Relaxed point defects in Bi2WO6 (Pca21)

Each is one defect in a periodic cell, named by the atoms that it adds and removes. Nearby atoms may have rearranged, and its site needn't be the most stable one. Unless it was free, the lattice is the bulk crystal's, which may come from another functional.

Ti in place of one W atom (Bi32O96TiW15, charge +1, atomic moments summing to 0.9 μB), loosely relaxed in r2SCAN:
144
Lattice="0 0 -10.9997 10.9602 0 -5.4998 0 -16.569 0" pbc="T T T"
Ti 10.759 -4.438 -16.192
O 10.657 -2.319 -16.135
O 9.669 -8.336 -15.039
O 9.542 -0.011 -15.001
O 9.755 -12.793 -14.902
O 9.633 -4.455 -14.655
Bi 8.099 -15.284 -13.833
Bi 8.346 -9.592 -13.837
Bi 10.871 -1.167 -13.67
W 5.504 -12.434 -13.648
W 8.187 -4.109 -13.578
O 5.058 -10.66 -13.281
O 10.531 -10.67 -13.253
O 5.906 -14.225 -13.222
O 7.786 -5.905 -13.234
O 8.655 -2.333 -13.201
O 6.798 -8.303 -12.297
O 9.525 -8.318 -12.291
O 4.037 -8.246 -12.303
O 4.186 -0.002 -12.253
O 6.922 -0.014 -12.27
O 9.675 -16.544 -12.24
O 3.967 -12.777 -12.157
O 9.444 -12.787 -12.151
O 4.191 -4.478 -12.028
O 6.822 -3.759 -12.048
O 6.771 -12.103 -11.922
O 9.53 -4.477 -11.929
Bi 5.616 -15.282 -11.063
Bi 10.836 -9.589 -11.086
Bi 5.341 -9.545 -11.096
Bi 8.103 -7.029 -11.078
Bi 2.562 -7.04 -10.967
Bi 8.338 -1.279 -11.043
Bi 2.854 -1.22 -10.988
W 2.731 -12.433 -10.898
W 8.206 -12.444 -10.894
W 5.507 -4.143 -10.852
O 2.342 -14.22 -10.453
O 7.808 -14.236 -10.473
O 3.176 -10.663 -10.518
O 8.663 -10.674 -10.512
O 0.388 -6.123 -10.507
O 5.966 -5.921 -10.498
O 10.564 -2.344 -10.486
O 5.067 -2.359 -10.445
O 6.915 -8.316 -9.555
O 1.32 -16.557 -9.491
O 4.06 -16.535 -9.494
O 9.519 -16.53 -9.531
O 1.452 -8.357 -9.515
O 4.168 -8.296 -9.544
O 9.652 -8.315 -9.542
O 1.548 -3.878 -9.496
O 6.786 -0.015 -9.513
O 4.283 -12.774 -9.41
O 9.756 -12.803 -9.41
O 7.022 -3.787 -9.319
O 1.465 -12.103 -9.17
O 6.963 -12.132 -9.16
O 4.201 -4.509 -9.223
O 9.704 -4.461 -9.177
Bi 2.63 -15.258 -8.306
Bi 8.082 -15.269 -8.335
Bi 2.898 -9.599 -8.312
Bi 8.324 -9.595 -8.341
Bi 0.112 -7.072 -8.318
Bi 5.627 -7.018 -8.335
Bi 5.346 -1.299 -8.322
Bi 10.818 -1.256 -8.334
W 2.739 -4.17 -8.203
W 0.025 -12.441 -8.141
W 5.507 -12.439 -8.141
W 8.305 -4.159 -8.09
O 5.083 -10.66 -7.781
O 10.526 -10.676 -7.775
O 2.307 -5.95 -7.807
O 7.764 -5.94 -7.789
O 3.154 -2.389 -7.76
O 0.433 -14.221 -7.704
O 5.884 -14.236 -7.705
O 8.702 -2.349 -7.68
O 9.674 -16.559 -6.769
O 1.315 -8.332 -6.786
O 4.055 -8.298 -6.795
O 6.795 -8.314 -6.807
O 9.539 -8.308 -6.826
O 1.403 -0.012 -6.773
O 3.97 -12.759 -6.656
O 1.224 -3.811 -6.708
O 4.171 -0.01 -6.748
O 6.916 -0.011 -6.747
O 9.448 -12.798 -6.649
O 6.733 -3.745 -6.595
O 4.075 -4.534 -6.482
O 1.296 -12.095 -6.423
O 6.779 -12.113 -6.423
O 9.486 -4.592 -6.441
Bi 5.579 -15.29 -5.567
Bi 5.364 -9.556 -5.567
Bi 10.832 -9.579 -5.59
Bi 2.618 -7.024 -5.612
Bi 8.101 -7.015 -5.612
Bi 2.874 -1.296 -5.551
Bi 8.318 -1.23 -5.597
Bi 0.145 -15.251 -5.524
W 8.212 -12.451 -5.392
W 2.733 -12.427 -5.391
W 5.466 -4.181 -5.404
W 0.01 -4.14 -5.417
O 5.992 -5.94 -5.056
O 2.343 -14.224 -4.981
O 7.806 -14.237 -4.961
O 3.176 -10.657 -5.009
O 8.677 -10.676 -5.026
O 0.452 -5.898 -5.019
O 4.948 -2.457 -4.877
O 4.184 -8.272 -4.053
O 6.932 -8.317 -4.054
O 1.319 -16.565 -4.022
O 1.455 -8.246 -4.01
O 1.589 -3.745 -3.977
O 4.046 -0.022 -3.994
O 6.784 -0.031 -4.018
O 4.282 -12.784 -3.917
O 6.941 -3.789 -3.823
O 1.467 -12.115 -3.672
O 6.955 -12.106 -3.668
O 4.159 -4.763 -3.71
Bi 2.631 -15.299 -2.799
Bi 2.869 -9.531 -2.824
Bi 0.049 -7.047 -2.804
Bi 5.639 -7.03 -2.833
Bi 5.397 -1.245 -2.775
W 2.81 -4.113 -2.708
W 0.024 -12.446 -2.647
O 0.428 -14.23 -2.212
O 3.03 -2.4 -2.146
O 1.881 -5.403 -1.854
O 1.454 -16.562 -1.254
O 1.319 -8.265 -1.296
O 1.291 -12.106 -0.926
O 0.552 -2.743 -0.646
Bi 0.135 -15.28 -0.07

Mg in place of one Bi atom (Bi31MgO96W16, charge -1), loosely relaxed in r2SCAN:
144
Lattice="0 0 -10.9997 10.9602 0 -5.4998 0 -16.569 0" pbc="T T T"
W 10.948 -4.134 -16.395
O 10.584 -2.34 -15.994
O 9.577 -16.45 -15.039
O 9.644 -8.274 -15.036
O 9.742 -12.734 -14.914
O 9.709 -4.448 -14.657
Bi 10.87 -1.197 -13.863
Bi 8.134 -15.269 -13.818
Bi 8.338 -9.555 -13.832
W 8.245 -4.132 -13.65
W 5.476 -12.434 -13.613
W 10.955 -12.419 -13.635
O 7.803 -5.921 -13.284
O 5.891 -14.199 -13.185
O 4.995 -10.669 -13.21
O 10.511 -10.64 -13.246
O 8.604 -2.357 -13.202
O 9.662 -16.547 -12.265
O 4.032 -8.28 -12.284
O 6.775 -8.289 -12.292
O 9.519 -8.277 -12.283
O 4.209 -16.56 -12.25
O 6.673 -3.835 -12.175
O 6.936 -0.001 -12.243
O 3.898 -12.808 -12.137
O 9.417 -12.762 -12.146
O 6.756 -12.084 -11.872
O 4.01 -4.507 -11.89
O 9.497 -4.482 -11.912
Bi 5.336 -9.558 -11.069
Bi 10.83 -9.554 -11.074
Bi 2.598 -7.016 -11.081
Bi 8.082 -7.014 -11.083
Bi 2.864 -1.284 -11.072
Bi 5.639 -15.299 -11.026
Bi 8.37 -1.259 -11.048
W 2.674 -12.437 -10.872
W 8.2 -12.447 -10.861
W 5.463 -4.148 -10.887
W 10.941 -4.129 -10.896
O 2.122 -14.182 -10.488
O 7.816 -14.224 -10.453
O 3.205 -10.674 -10.462
O 8.68 -10.681 -10.455
O 0.431 -5.915 -10.515
O 5.917 -5.929 -10.501
O 5.097 -2.367 -10.464
O 10.566 -2.355 -10.486
O 1.297 -16.553 -9.601
O 6.81 -16.566 -9.475
O 4.055 -16.548 -9.518
O 9.541 -16.537 -9.505
O 1.421 -8.297 -9.547
O 4.165 -8.274 -9.536
O 6.917 -8.294 -9.54
O 9.649 -8.279 -9.54
O 4.245 -12.851 -9.395
O 9.777 -12.854 -9.369
O 1.561 -3.805 -9.428
O 7.044 -3.813 -9.432
O 1.464 -12.06 -9.118
O 6.924 -12.116 -9.137
O 4.229 -4.473 -9.14
O 9.711 -4.458 -9.146
Bi 2.551 -15.264 -8.401
Bi 8.166 -15.298 -8.251
Bi 2.861 -9.569 -8.339
Bi 8.359 -9.574 -8.331
Bi 0.115 -7.02 -8.334
Bi 5.612 -7.016 -8.335
Bi 5.367 -1.242 -8.294
Bi 10.87 -1.228 -8.259
W 5.464 -12.445 -8.13
W 2.764 -4.143 -8.141
W 8.247 -4.13 -8.141
O 5.014 -10.655 -7.798
O 10.514 -10.667 -7.785
O 2.313 -5.925 -7.778
O 7.799 -5.919 -7.766
O 0.392 -14.198 -7.712
O 5.891 -14.198 -7.653
O 3.153 -2.362 -7.704
O 8.612 -2.357 -7.704
O 1.432 -16.563 -6.802
O 9.719 -16.504 -6.755
O 1.288 -8.283 -6.789
O 4.031 -8.279 -6.788
O 6.769 -8.296 -6.786
O 9.514 -8.278 -6.798
O 4.191 -16.56 -6.747
O 6.936 -16.546 -6.738
O 3.912 -12.74 -6.654
O 9.328 -12.689 -6.663
O 1.211 -3.822 -6.67
O 6.667 -3.821 -6.676
O 1.238 -12.094 -6.371
O 6.678 -12.05 -6.366
O 4.006 -4.491 -6.401
O 9.501 -4.474 -6.408
Bi 0.133 -15.285 -5.563
Bi 5.33 -9.554 -5.581
Bi 10.812 -9.562 -5.598
Bi 2.596 -7.009 -5.587
Bi 8.075 -7.015 -5.586
Bi 2.861 -1.257 -5.574
Bi 8.425 -1.19 -5.551
Bi 5.597 -15.28 -5.54
W 2.691 -12.447 -5.37
W 8.141 -12.392 -5.37
W 5.458 -4.145 -5.392
O 2.344 -14.237 -4.988
O 3.133 -10.664 -4.966
O 8.613 -10.612 -4.998
O 0.432 -5.916 -5.002
O 5.917 -5.93 -5.018
O 5.058 -2.373 -4.953
O 7.755 -14.167 -4.928
O 1.294 -16.558 -4.036
O 6.802 -16.559 -3.992
O 1.427 -8.285 -4.043
O 4.165 -8.284 -4.031
O 6.898 -8.3 -4.045
O 4.041 -0.011 -3.977
O 4.286 -12.777 -3.908
O 1.57 -3.797 -3.927
O 7.032 -3.808 -3.932
O 1.473 -12.207 -3.593
O 6.93 -12.044 -3.608
O 4.23 -4.513 -3.648
Bi 2.631 -15.346 -2.758
Bi 2.848 -9.559 -2.825
Bi 0.119 -7.004 -2.842
Bi 5.603 -7.015 -2.836
Bi 5.392 -1.268 -2.792
W 0.009 -12.481 -2.568
W 2.774 -4.154 -2.646
O 2.308 -5.932 -2.27
O 3.21 -2.395 -2.205
O 0.354 -14.181 -1.921
O 1.513 -0.12 -1.367
O 1.29 -8.292 -1.293
O 1.214 -3.815 -1.173
O 1.273 -11.959 -0.888
Mg 0.314 -15.562 -0.224

Mg in place of one Bi atom (Bi31MgO96W16, charge +1), loosely relaxed in r2SCAN:
144
Lattice="0 0 -10.9997 10.9602 0 -5.4998 0 -16.569 0" pbc="T T T"
W 10.923 -4.208 -16.322
O 10.532 -2.392 -15.973
O 9.515 -0.002 -14.995
O 9.79 -12.762 -14.934
O 9.617 -4.406 -14.612
Bi 8.09 -15.322 -13.756
Bi 8.166 -9.729 -13.84
O 9.68 -8.046 -13.786
Bi 10.815 -1.298 -13.803
W 5.502 -12.443 -13.644
W 8.181 -4.093 -13.603
O 5.09 -10.652 -13.275
O 5.888 -14.211 -13.207
O 10.493 -10.669 -13.25
O 7.68 -5.848 -13.193
O 8.592 -2.306 -13.173
O 4.066 -8.299 -12.317
O 6.82 -8.298 -12.31
O 9.618 -8.111 -12.308
O 9.638 -16.557 -12.245
O 3.917 -12.773 -12.212
O 9.407 -12.789 -12.175
O 4.169 -0.01 -12.245
O 6.903 -0.01 -12.241
O 6.647 -3.727 -12.099
O 6.748 -12.092 -11.891
O 4.003 -4.51 -11.91
O 9.464 -4.444 -11.876
Bi 10.954 -9.548 -11.176
Bi 5.369 -9.559 -11.084
Bi 2.621 -7.098 -11.119
Bi 7.991 -6.901 -11.1
Bi 0.106 -15.31 -11.013
Bi 5.589 -15.315 -11.012
Bi 2.838 -1.282 -11.037
Bi 8.34 -1.277 -11.028
W 2.737 -12.437 -10.902
W 8.203 -12.437 -10.889
W 5.412 -4.134 -10.862
W 10.921 -4.121 -10.876
O 2.328 -14.2 -10.465
O 3.23 -10.678 -10.527
O 8.676 -10.66 -10.52
O 5.919 -5.922 -10.532
O 7.81 -14.212 -10.442
O 5.001 -2.375 -10.396
O 10.523 -2.348 -10.428
O 0.368 -5.929 -10.25
O 1.435 -8.419 -9.728
O 9.666 -8.262 -9.653
O 4.146 -8.261 -9.589
O 6.889 -8.282 -9.563
O 4.034 -16.562 -9.49
O 6.769 -16.567 -9.483
O 9.525 -16.557 -9.482
O 4.339 -12.797 -9.459
O 1.286 -0.014 -9.494
O 9.801 -12.767 -9.425
O 7.001 -3.818 -9.366
O 1.536 -3.73 -9.404
O 1.49 -12.073 -9.145
O 6.995 -12.088 -9.131
O 4.158 -4.54 -9.144
O 9.674 -4.494 -9.131
Mg 0.571 -7.102 -8.508
Bi 2.807 -9.578 -8.403
Bi 8.381 -9.543 -8.443
Bi 2.597 -15.307 -8.275
Bi 8.091 -15.296 -8.277
Bi 5.562 -7.023 -8.336
Bi 5.338 -1.268 -8.267
Bi 10.842 -1.263 -8.278
W 5.517 -12.424 -8.156
W 0.026 -12.428 -8.142
W 2.716 -4.143 -8.13
W 8.236 -4.139 -8.105
O 5.053 -10.653 -7.809
O 10.616 -10.594 -7.838
O 2.118 -5.903 -7.808
O 0.413 -14.211 -7.714
O 5.92 -14.189 -7.672
O 7.774 -5.943 -7.72
O 3.166 -2.38 -7.676
O 8.646 -2.381 -7.674
O 1.327 -8.28 -6.925
O 4.053 -8.272 -6.868
O 6.772 -8.265 -6.823
O 1.418 -0.016 -6.751
O 4.16 -16.555 -6.74
O 9.652 -16.567 -6.734
O 3.936 -12.764 -6.708
O 9.449 -12.618 -6.653
O 9.557 -8.277 -6.727
O 6.915 -0.005 -6.739
O 1.188 -3.76 -6.638
O 6.676 -3.811 -6.632
O 1.263 -12.094 -6.398
O 6.775 -12.023 -6.387
O 4.006 -4.552 -6.416
O 9.484 -4.557 -6.37
Bi 10.957 -9.668 -5.797
Bi 5.347 -9.567 -5.662
Bi 2.589 -7.001 -5.692
Bi 8.063 -6.944 -5.694
Bi 0.113 -15.303 -5.544
Bi 5.602 -15.295 -5.542
Bi 2.848 -1.275 -5.536
Bi 8.346 -1.281 -5.527
W 2.731 -12.448 -5.417
W 8.213 -12.385 -5.368
W 5.432 -4.146 -5.38
O 3.171 -10.659 -5.056
O 2.363 -14.224 -4.984
O 7.831 -14.158 -5.003
O 0.444 -5.895 -5.007
O 5.961 -5.929 -5.01
O 5.021 -2.367 -4.991
O 8.662 -10.574 -4.891
O 1.451 -8.31 -4.153
O 4.209 -8.287 -4.103
O 6.985 -8.349 -4.054
O 1.296 -16.567 -3.992
O 4.332 -12.759 -3.96
O 4.034 -0.001 -3.99
O 6.778 -0.003 -3.989
O 1.515 -3.782 -3.889
O 6.947 -3.76 -3.871
O 4.194 -4.482 -3.659
O 1.523 -12.14 -3.643
O 6.997 -12.083 -3.612
Bi 2.912 -9.57 -2.917
Bi 0.163 -7.001 -2.941
Bi 5.631 -7.029 -2.885
Bi 2.624 -15.313 -2.783
Bi 5.347 -1.272 -2.789
W 0.052 -12.436 -2.652
W 2.737 -4.169 -2.634
O 2.309 -5.967 -2.346
O 0.401 -14.187 -2.17
O 3.114 -2.388 -2.167
O 1.347 -8.367 -1.429
O 1.429 -16.563 -1.245
O 1.201 -3.956 -1.104
O 1.275 -12.028 -0.896

Mg in place of one Bi atom (Bi31MgO96W16, charge +3), loosely relaxed in r2SCAN:
144
Lattice="0 0 -10.9997 10.9602 0 -5.4998 0 -16.569 0" pbc="T T T"
O 9.521 -16.563 -15.011
O 9.597 -8.274 -15.016
O 9.747 -12.753 -14.929
O 9.7 -4.399 -14.782
Bi 8.303 -9.572 -13.861
Bi 8.074 -15.267 -13.815
W 5.489 -12.422 -13.656
Bi 10.862 -1.133 -13.666
Mg 10.85 -7.689 -13.58
W 8.27 -4.125 -13.643
O 5.034 -10.632 -13.297
O 10.503 -10.615 -13.284
O 7.834 -5.897 -13.317
O 5.895 -14.204 -13.233
O 8.677 -2.365 -13.169
O 4.114 -8.279 -12.365
O 4.166 -16.554 -12.264
O 6.792 -8.254 -12.314
O 9.504 -8.311 -12.266
O 6.911 -0.002 -12.278
O 9.658 -16.531 -12.244
O 3.934 -12.751 -12.17
O 9.41 -12.706 -12.161
O 4.194 -4.577 -12.061
O 6.835 -3.81 -12.072
O 9.651 -4.529 -12.013
O 6.726 -12.079 -11.918
Bi 2.789 -6.946 -11.332
Bi 5.602 -15.281 -11.068
Bi 5.418 -9.555 -11.113
Bi 10.783 -9.637 -11.052
Bi 8.116 -7.012 -11.088
Bi 8.329 -1.267 -11.047
Bi 2.853 -1.224 -11.035
W 2.709 -12.412 -10.9
W 8.173 -12.411 -10.897
W 5.508 -4.143 -10.904
W 0.008 -3.97 -10.795
O 2.31 -14.19 -10.464
O 7.815 -14.198 -10.477
O 3.195 -10.638 -10.509
O 8.586 -10.619 -10.504
O 5.036 -2.393 -10.483
O 10.518 -2.377 -10.471
O 5.944 -5.899 -10.446
O 4.191 -8.253 -9.59
O 6.914 -8.269 -9.553
O 1.38 -8.022 -9.577
O 1.277 -16.515 -9.486
O 4.039 -16.512 -9.517
O 9.52 -16.541 -9.511
O 9.645 -8.273 -9.537
O 6.771 -0.003 -9.512
O 4.256 -12.776 -9.414
O 9.745 -12.706 -9.415
O 1.058 -6.666 -9.354
O 4.013 -4.531 -9.301
O 1.291 -4.018 -9.252
O 6.976 -3.756 -9.317
O 1.467 -12.071 -9.152
O 6.913 -12.101 -9.153
O 9.63 -4.563 -9.24
Bi 3.026 -9.601 -8.351
Bi 8.096 -15.281 -8.318
Bi 2.603 -15.232 -8.325
Bi 8.305 -9.541 -8.33
Bi 5.612 -6.977 -8.342
Bi 5.325 -1.231 -8.314
Bi 10.819 -1.243 -8.283
W 0.002 -12.4 -8.155
W 5.471 -12.451 -8.141
W 2.726 -4.153 -8.11
W 8.252 -4.168 -8.132
O 3.047 -2.368 -7.876
O 4.957 -10.627 -7.817
O 0.395 -14.171 -7.689
O 5.849 -14.214 -7.709
O 10.5 -10.62 -7.707
O 7.784 -5.926 -7.735
O 8.77 -2.442 -7.654
O 2.344 -5.959 -7.528
O 1.385 -16.555 -6.757
O 6.875 -16.566 -6.769
O 4.127 -16.548 -6.764
O 9.606 -16.515 -6.779
O 1.248 -8.401 -6.783
O 4.01 -8.298 -6.799
O 6.765 -8.284 -6.795
O 9.506 -8.24 -6.8
O 9.392 -12.768 -6.676
O 3.924 -12.747 -6.657
O 4.166 -4.353 -6.588
O 6.864 -3.779 -6.556
O 1.363 -3.781 -6.487
O 6.72 -12.055 -6.429
O 1.265 -12.041 -6.411
O 9.741 -4.693 -6.398
Bi 5.555 -15.285 -5.553
Bi 10.743 -9.561 -5.63
Bi 5.363 -9.536 -5.563
Bi 2.492 -7.129 -5.618
Bi 8.084 -7.008 -5.55
Bi 8.272 -1.204 -5.561
Bi 0.114 -15.234 -5.51
Bi 2.842 -1.219 -5.511
W 2.697 -12.405 -5.387
W 8.168 -12.424 -5.412
W 0.01 -4.142 -5.36
W 5.504 -4.075 -5.415
O 10.69 -2.245 -5.406
O 8.658 -10.636 -5.061
O 2.289 -14.18 -4.957
O 7.773 -14.198 -4.977
O 3.175 -10.633 -4.99
O 0.535 -5.948 -4.993
O 5.883 -5.864 -5.009
O 5.122 -2.29 -5.003
O 1.401 -8.35 -4.068
O 6.844 -8.302 -4.067
O 4.122 -8.228 -4.091
O 1.323 -16.559 -4.031
O 4.023 -16.558 -4.002
O 6.769 -16.562 -4.019
O 4.266 -12.769 -3.921
O 4.11 -4.351 -3.802
O 6.988 -3.757 -3.839
O 6.938 -12.069 -3.676
O 1.38 -3.805 -3.712
O 1.448 -12.041 -3.649
Bi 2.876 -9.604 -2.873
Bi 0.113 -7.006 -2.854
Bi 5.602 -6.965 -2.879
Bi 2.603 -15.271 -2.781
Bi 5.362 -1.252 -2.802
W 0.002 -12.407 -2.634
W 2.766 -4.158 -2.63
O 2.468 -6.022 -2.404
O 0.399 -14.182 -2.234
O 3.095 -2.404 -2.11
O 1.416 -16.54 -1.254
O 1.301 -8.238 -1.285
O 1.262 -12.065 -0.909
O 1.444 -4.18 -0.871
Bi 0.09 -15.277 -0.044

Mg in place of one Bi atom (Bi31MgO96W16, charge +2, atomic moments summing to 0.9 μB), loosely relaxed in r2SCAN:
144
Lattice="0 0 -10.9997 10.9602 0 -5.4998 0 -16.569 0" pbc="T T T"
W 10.949 -4.169 -16.309
O 10.526 -2.368 -15.988
O 9.516 -16.563 -14.989
O 9.746 -12.806 -14.936
O 10.753 -8.296 -14.923
O 9.61 -4.384 -14.638
Bi 8.096 -15.291 -13.766
Bi 10.809 -1.291 -13.779
W 10.953 -12.453 -13.659
W 5.48 -12.439 -13.647
Bi 8.107 -9.681 -13.607
W 8.197 -4.097 -13.582
O 10.456 -10.691 -13.276
O 5.072 -10.634 -13.277
O 5.879 -14.205 -13.204
O 7.733 -5.878 -13.204
O 8.599 -2.319 -13.152
O 9.426 -8.276 -12.476
O 6.758 -8.355 -12.293
O 4.044 -8.239 -12.328
O 6.902 -16.556 -12.24
O 9.636 -16.554 -12.235
O 9.391 -12.809 -12.179
O 3.937 -12.746 -12.172
O 4.163 0.001 -12.237
O 6.695 -3.766 -12.066
O 6.742 -12.074 -11.927
O 4.038 -4.563 -11.914
O 9.535 -4.48 -11.918
Bi 10.841 -9.478 -11.289
Bi 2.625 -6.95 -11.31
Bi 8.085 -7.003 -11.152
Bi 5.257 -9.555 -11.069
Bi 0.104 -15.315 -11.001
Bi 5.589 -15.286 -11.012
Bi 2.845 -1.259 -10.992
Bi 8.327 -1.26 -11.012
W 2.697 -12.443 -10.906
W 8.181 -12.442 -10.906
W 5.44 -4.146 -10.841
W 10.938 -4.11 -10.849
O 8.644 -10.654 -10.559
O 2.323 -14.213 -10.481
O 3.159 -10.681 -10.483
O 5.926 -5.921 -10.473
O 7.755 -14.199 -10.446
O 5.009 -2.386 -10.414
O 10.495 -2.359 -10.401
O 0.444 -5.837 -10.155
O 1.146 -8.395 -9.564
O 6.831 -8.3 -9.573
O 9.626 -8.254 -9.641
O 4.03 -16.564 -9.474
O 6.773 -16.554 -9.483
O 9.524 -16.557 -9.47
O 9.747 -12.797 -9.452
O 4.015 -8.279 -9.54
O 1.289 -0.019 -9.487
O 4.289 -12.784 -9.426
O 6.981 -3.795 -9.327
O 1.532 -3.631 -9.331
O 1.441 -12.115 -9.179
O 6.932 -12.057 -9.159
O 4.15 -4.514 -9.151
O 9.645 -4.526 -9.16
Bi 8.314 -9.565 -8.47
Bi 5.554 -7.005 -8.368
Bi 2.593 -15.307 -8.254
Bi 8.105 -15.299 -8.261
Mg 0.563 -6.795 -8.292
Bi 5.356 -1.254 -8.251
Bi 10.845 -1.261 -8.259
Bi 2.983 -9.67 -8.245
W 5.497 -12.458 -8.147
W 2.748 -4.077 -8.098
W 8.24 -4.142 -8.098
O 10.547 -10.634 -7.915
O 4.958 -10.625 -7.806
O 0.394 -14.229 -7.71
O 5.906 -14.198 -7.717
O 7.736 -5.94 -7.725
O 2.156 -5.815 -7.719
O 8.68 -2.396 -7.665
O 3.22 -2.337 -7.641
O 1.236 -8.118 -6.872
O 9.496 -8.353 -6.815
O 4.014 -8.338 -6.791
O 6.735 -8.253 -6.794
O 6.916 -16.567 -6.735
O 4.171 -16.544 -6.724
O 3.96 -12.766 -6.682
O 9.446 -12.657 -6.669
O 1.423 -0.025 -6.747
O 9.647 0.002 -6.728
O 6.751 -3.794 -6.575
O 1.245 -3.7 -6.561
O 1.282 -12.093 -6.44
O 6.758 -12.007 -6.44
O 9.566 -4.595 -6.405
O 4.076 -4.524 -6.423
Bi 10.815 -9.822 -5.903
Bi 8.082 -6.962 -5.716
Bi 5.387 -9.578 -5.606
Bi 2.576 -6.98 -5.623
Bi 0.12 -15.303 -5.537
Bi 5.608 -15.296 -5.503
Bi 2.865 -1.269 -5.514
Bi 8.344 -1.283 -5.517
W 2.716 -12.454 -5.416
W 8.193 -12.385 -5.397
W 5.473 -4.13 -5.355
O 3.186 -10.655 -5.052
O 2.352 -14.231 -5.007
O 7.802 -14.169 -5.018
O 0.467 -5.894 -4.995
O 6.003 -5.929 -4.992
O 5.043 -2.367 -4.965
O 8.678 -10.622 -4.946
O 1.475 -8.283 -4.094
O 4.289 -8.31 -4.074
O 4.057 -16.558 -3.972
O 6.782 -16.562 -3.985
O 7.145 -8.281 -3.976
O 1.309 -0.005 -3.985
O 4.264 -12.765 -3.924
O 1.486 -3.79 -3.816
O 6.931 -3.764 -3.817
O 1.478 -12.156 -3.689
O 6.935 -12.099 -3.669
O 4.173 -4.499 -3.672
Bi 2.911 -9.571 -2.945
Bi 0.114 -7.046 -2.92
Bi 5.681 -6.988 -2.905
Bi 2.631 -15.319 -2.766
Bi 5.378 -1.252 -2.751
W 0.018 -12.489 -2.694
W 2.761 -4.135 -2.605
O 2.33 -5.983 -2.292
O 0.365 -14.23 -2.22
O 3.174 -2.394 -2.169
O 1.284 -8.332 -1.327
O 1.432 -16.564 -1.235
O 1.265 -12.07 -0.961
O 1.286 -3.925 -1.046
